Relaxed structures from a DFT study of CHCCHCCHCHO adsorbed on Ru(0001)

They can include metastable forms and reference structures, such as a clean host or a free molecule. Learned potentials proposed many of the starting structures, and made any amorphous part.

A slab (C6H4ORu64), relaxed in rev-vdW-DF2 with the first 32 atoms held:
75
Lattice="10.8425 0 0 -5.4212 9.3898 0 0 0 22.5" pbc="T T F"
Ru 0 1.565 6
Ru 2.711 1.565 6
Ru 5.421 1.565 6
Ru 8.132 1.565 6
Ru -1.355 3.912 6
Ru 1.355 3.912 6
Ru 4.066 3.912 6
Ru 6.777 3.912 6
Ru -2.711 6.26 6
Ru 0 6.26 6
Ru 2.711 6.26 6
Ru 5.421 6.26 6
Ru -4.066 8.607 6
Ru -1.355 8.607 6
Ru 1.355 8.607 6
Ru 4.066 8.607 6
Ru 1.355 0.783 8.138
Ru 4.066 0.783 8.138
Ru 6.777 0.783 8.138
Ru 9.487 0.783 8.138
Ru 0 3.13 8.138
Ru 2.711 3.13 8.138
Ru 5.421 3.13 8.138
Ru 8.132 3.13 8.138
Ru -1.355 5.477 8.138
Ru 1.355 5.477 8.138
Ru 4.066 5.477 8.138
Ru 6.777 5.477 8.138
Ru -2.711 7.825 8.138
Ru 0 7.825 8.138
Ru 2.711 7.825 8.138
Ru 5.421 7.825 8.138
Ru 0.004 1.547 10.23
Ru 2.707 1.564 10.267
Ru 5.425 1.558 10.253
Ru 8.144 1.56 10.258
Ru -1.347 3.911 10.26
Ru 1.356 3.897 10.287
Ru 4.069 3.908 10.253
Ru 6.787 3.915 10.264
Ru -2.711 6.273 10.259
Ru 0.016 6.264 10.253
Ru 2.703 6.266 10.271
Ru 5.427 6.267 10.271
Ru -4.057 8.605 10.281
Ru -1.351 8.6 10.277
Ru 1.363 8.607 10.28
Ru 4.07 8.603 10.275
Ru 1.342 0.798 12.322
Ru 4.07 0.761 12.315
Ru 6.782 0.772 12.313
Ru 9.492 0.771 12.32
Ru 1.329 5.494 12.337
Ru 4.057 5.53 12.343
Ru -2.714 7.825 12.337
Ru 2.708 7.849 12.329
Ru 5.441 7.842 12.335
Ru 0.003 7.852 12.334
Ru 0.031 3.144 12.37
Ru 2.716 3.132 12.383
Ru 5.428 3.118 12.35
Ru 8.131 3.104 12.389
Ru 6.773 5.53 12.394
Ru -1.354 5.553 12.408
C 6.755 4.224 14.034
C -1.627 4.25 13.961
C -0.247 4.39 14.003
C 4.239 4.083 14.137
H 4.18 5.28 14.189
O 3.126 3.443 14.415
C 5.546 3.576 14.492
C 8.025 3.742 14.534
H 0.348 4.664 14.882
H 5.586 2.731 15.191
H 8.065 3.009 15.351

A slab (C6H4ORu64), relaxed in rev-vdW-DF2 with the first 32 atoms held:
75
Lattice="10.8425 0 0 -5.4212 9.3898 0 0 0 22.5" pbc="T T F"
Ru 0 1.565 6
Ru 2.711 1.565 6
Ru 5.421 1.565 6
Ru 8.132 1.565 6
Ru -1.355 3.912 6
Ru 1.355 3.912 6
Ru 4.066 3.912 6
Ru 6.777 3.912 6
Ru -2.711 6.26 6
Ru 0 6.26 6
Ru 2.711 6.26 6
Ru 5.421 6.26 6
Ru -4.066 8.607 6
Ru -1.355 8.607 6
Ru 1.355 8.607 6
Ru 4.066 8.607 6
Ru 1.355 0.783 8.138
Ru 4.066 0.783 8.138
Ru 6.777 0.783 8.138
Ru 9.487 0.783 8.138
Ru 0 3.13 8.138
Ru 2.711 3.13 8.138
Ru 5.421 3.13 8.138
Ru 8.132 3.13 8.138
Ru -1.355 5.477 8.138
Ru 1.355 5.477 8.138
Ru 4.066 5.477 8.138
Ru 6.777 5.477 8.138
Ru -2.711 7.825 8.138
Ru 0 7.825 8.138
Ru 2.711 7.825 8.138
Ru 5.421 7.825 8.138
Ru 8.138 1.56 10.246
Ru 4.069 8.592 10.248
Ru -0.004 1.558 10.289
Ru 2.713 1.563 10.268
Ru 5.427 1.564 10.271
Ru -1.332 3.909 10.261
Ru 1.355 3.916 10.265
Ru 4.072 3.908 10.26
Ru 6.768 3.925 10.262
Ru -2.705 6.256 10.269
Ru 0.008 6.261 10.277
Ru 2.717 6.25 10.274
Ru 5.425 6.255 10.277
Ru -4.062 8.601 10.264
Ru -1.348 8.61 10.262
Ru 1.369 8.598 10.256
Ru 1.346 0.725 12.325
Ru 2.69 3.145 12.343
Ru -1.343 5.51 12.329
Ru 1.344 5.513 12.323
Ru 4.095 5.481 12.329
Ru 6.777 5.48 12.333
Ru -2.711 7.806 12.317
Ru 0.01 7.814 12.317
Ru 2.715 7.788 12.323
Ru 5.411 7.846 12.328
Ru 6.791 0.749 12.367
Ru 4.039 0.76 12.396
Ru 9.551 0.763 12.395
Ru -0.043 3.105 12.377
Ru 5.452 3.161 12.402
Ru 8.135 3.266 12.371
C 8.096 1.839 13.834
C 9.422 2.286 13.939
C 5.643 1.855 14.037
O 2.845 3.007 14.372
C 4.451 1.179 14.528
C 6.917 1.357 14.49
C 3.139 1.739 14.53
H 2.333 1.092 14.931
H -0.978 2.55 14.909
H 4.572 0.259 15.117
H 6.983 0.616 15.297

A slab (C6H4ORu64), relaxed in rev-vdW-DF2 with the first 32 atoms held:
75
Lattice="10.8425 0 0 -5.4212 9.3898 0 0 0 22.5" pbc="T T F"
Ru 0 1.565 6
Ru 2.711 1.565 6
Ru 5.421 1.565 6
Ru 8.132 1.565 6
Ru -1.355 3.912 6
Ru 1.355 3.912 6
Ru 4.066 3.912 6
Ru 6.777 3.912 6
Ru -2.711 6.26 6
Ru 0 6.26 6
Ru 2.711 6.26 6
Ru 5.421 6.26 6
Ru -4.066 8.607 6
Ru -1.355 8.607 6
Ru 1.355 8.607 6
Ru 4.066 8.607 6
Ru 1.355 0.783 8.138
Ru 4.066 0.783 8.138
Ru 6.777 0.783 8.138
Ru 9.487 0.783 8.138
Ru 0 3.13 8.138
Ru 2.711 3.13 8.138
Ru 5.421 3.13 8.138
Ru 8.132 3.13 8.138
Ru -1.355 5.477 8.138
Ru 1.355 5.477 8.138
Ru 4.066 5.477 8.138
Ru 6.777 5.477 8.138
Ru -2.711 7.825 8.138
Ru 0 7.825 8.138
Ru 2.711 7.825 8.138
Ru 5.421 7.825 8.138
Ru 5.424 6.266 10.235
Ru -4.082 8.605 10.236
Ru 0.009 1.568 10.271
Ru 2.733 1.551 10.269
Ru 5.431 1.559 10.275
Ru 8.143 1.558 10.267
Ru -1.35 3.899 10.27
Ru 1.362 3.907 10.276
Ru 4.078 3.911 10.271
Ru 6.786 3.925 10.276
Ru -2.72 6.259 10.267
Ru 0.022 6.256 10.264
Ru 2.725 6.256 10.276
Ru -1.342 8.603 10.256
Ru 1.365 8.605 10.278
Ru 4.078 8.605 10.277
Ru 1.352 0.792 12.324
Ru 6.831 0.75 12.324
Ru 9.524 0.758 12.33
Ru 0.04 3.12 12.326
Ru 2.696 3.116 12.316
Ru 5.403 3.131 12.35
Ru 1.402 5.47 12.325
Ru 4.086 5.495 12.318
Ru 2.722 7.823 12.33
Ru 5.446 7.817 12.321
Ru 4.069 0.775 12.364
Ru 8.147 3.098 12.388
Ru -1.305 5.46 12.374
Ru 6.802 5.484 12.401
Ru 0.068 7.827 12.387
Ru -2.736 7.894 12.392
C -1.706 7.081 13.927
C -1.224 8.39 13.944
C 7.956 4.937 14.052
O 5.553 3.133 14.381
C 6.79 2.725 14.523
C 7.94 3.571 14.54
C -1.829 5.8 14.52
H -1.209 9.028 14.838
H 6.932 1.693 14.902
H 8.788 3.204 15.135
H -1.157 5.487 15.331

A slab (C6H4ORu64), relaxed in rev-vdW-DF2 with the first 32 atoms held:
75
Lattice="10.8425 0 0 -5.4212 9.3898 0 0 0 22.5" pbc="T T F"
Ru 0 1.565 6
Ru 2.711 1.565 6
Ru 5.421 1.565 6
Ru 8.132 1.565 6
Ru -1.355 3.912 6
Ru 1.355 3.912 6
Ru 4.066 3.912 6
Ru 6.777 3.912 6
Ru -2.711 6.26 6
Ru 0 6.26 6
Ru 2.711 6.26 6
Ru 5.421 6.26 6
Ru -4.066 8.607 6
Ru -1.355 8.607 6
Ru 1.355 8.607 6
Ru 4.066 8.607 6
Ru 1.355 0.783 8.138
Ru 4.066 0.783 8.138
Ru 6.777 0.783 8.138
Ru 9.487 0.783 8.138
Ru 0 3.13 8.138
Ru 2.711 3.13 8.138
Ru 5.421 3.13 8.138
Ru 8.132 3.13 8.138
Ru -1.355 5.477 8.138
Ru 1.355 5.477 8.138
Ru 4.066 5.477 8.138
Ru 6.777 5.477 8.138
Ru -2.711 7.825 8.138
Ru 0 7.825 8.138
Ru 2.711 7.825 8.138
Ru 5.421 7.825 8.138
Ru 1.358 3.897 10.247
Ru 0.006 6.255 10.247
Ru 0.006 1.556 10.274
Ru 2.714 1.56 10.277
Ru 5.427 1.561 10.269
Ru 8.14 1.565 10.277
Ru -1.342 3.903 10.256
Ru 4.069 3.906 10.264
Ru 6.783 3.915 10.262
Ru -2.705 6.259 10.271
Ru 2.706 6.252 10.289
Ru 5.424 6.258 10.268
Ru -4.06 8.603 10.26
Ru -1.365 8.62 10.262
Ru 1.378 8.604 10.261
Ru 4.065 8.611 10.266
Ru 1.383 0.785 12.329
Ru 4.066 0.784 12.333
Ru 6.788 0.814 12.329
Ru 9.476 0.818 12.323
Ru 0.004 3.093 12.322
Ru 5.421 3.111 12.317
Ru 8.141 3.119 12.316
Ru 2.7 3.15 12.328
Ru 4.057 5.42 12.325
Ru 5.399 7.84 12.343
Ru -1.341 5.444 12.368
Ru 1.418 5.459 12.394
Ru 6.749 5.455 12.395
Ru 2.667 7.8 12.376
Ru -2.682 7.856 12.403
Ru 0.002 7.959 12.372
C -0.043 6.536 13.837
C 1.285 6.975 13.941
C -2.496 6.549 14.036
O 5.546 7.698 14.372
C 7.155 5.872 14.527
C -1.222 6.053 14.491
C 5.842 6.43 14.527
H 5.038 5.78 14.927
H 1.731 7.24 14.909
H 7.275 4.954 15.117
H -1.156 5.313 15.3

A slab (C6H4ORu64), relaxed in rev-vdW-DF2 with the first 32 atoms held:
75
Lattice="10.8425 0 0 -5.4212 9.3898 0 0 0 22.5" pbc="T T F"
Ru 0 1.565 6
Ru 2.711 1.565 6
Ru 5.421 1.565 6
Ru 8.132 1.565 6
Ru -1.355 3.912 6
Ru 1.355 3.912 6
Ru 4.066 3.912 6
Ru 6.777 3.912 6
Ru -2.711 6.26 6
Ru 0 6.26 6
Ru 2.711 6.26 6
Ru 5.421 6.26 6
Ru -4.066 8.607 6
Ru -1.355 8.607 6
Ru 1.355 8.607 6
Ru 4.066 8.607 6
Ru 1.355 0.783 8.138
Ru 4.066 0.783 8.138
Ru 6.777 0.783 8.138
Ru 9.487 0.783 8.138
Ru 0 3.13 8.138
Ru 2.711 3.13 8.138
Ru 5.421 3.13 8.138
Ru 8.132 3.13 8.138
Ru -1.355 5.477 8.138
Ru 1.355 5.477 8.138
Ru 4.066 5.477 8.138
Ru 6.777 5.477 8.138
Ru -2.711 7.825 8.138
Ru 0 7.825 8.138
Ru 2.711 7.825 8.138
Ru 5.421 7.825 8.138
Ru -0.001 1.574 10.238
Ru 2.731 6.238 10.245
Ru 2.719 1.579 10.256
Ru 5.43 1.564 10.272
Ru 8.126 1.579 10.26
Ru -1.353 3.909 10.276
Ru 1.358 3.911 10.274
Ru 4.069 3.912 10.285
Ru 6.787 3.91 10.281
Ru -2.704 6.261 10.272
Ru 0.013 6.272 10.284
Ru 5.414 6.254 10.251
Ru -4.074 8.579 10.26
Ru -1.344 8.61 10.282
Ru 1.367 8.61 10.257
Ru 4.084 8.593 10.269
Ru 1.383 0.777 12.296
Ru 4.07 0.786 12.313
Ru -0.033 3.145 12.337
Ru 5.444 3.132 12.326
Ru 8.117 3.167 12.337
Ru -1.355 5.489 12.326
Ru 1.352 5.485 12.322
Ru 4.081 5.519 12.33
Ru 6.77 5.506 12.326
Ru -2.683 7.795 12.319
Ru 6.749 0.834 12.395
Ru 9.476 0.812 12.371
Ru 2.72 3.135 12.396
Ru -0.007 7.828 12.379
Ru 2.681 7.756 12.413
Ru 5.456 7.859 12.449
C 2.888 9.084 13.934
C 1.518 8.825 13.954
C 5.331 9.259 14.039
C 1.289 2.028 14.271
H 0.312 2.644 14.298
C 1.146 0.592 14.419
C 9.466 0.263 14.538
O 2.402 2.689 14.452
H 0.955 8.524 14.846
H 1.964 0.056 14.911
H 9.37 1.003 15.344
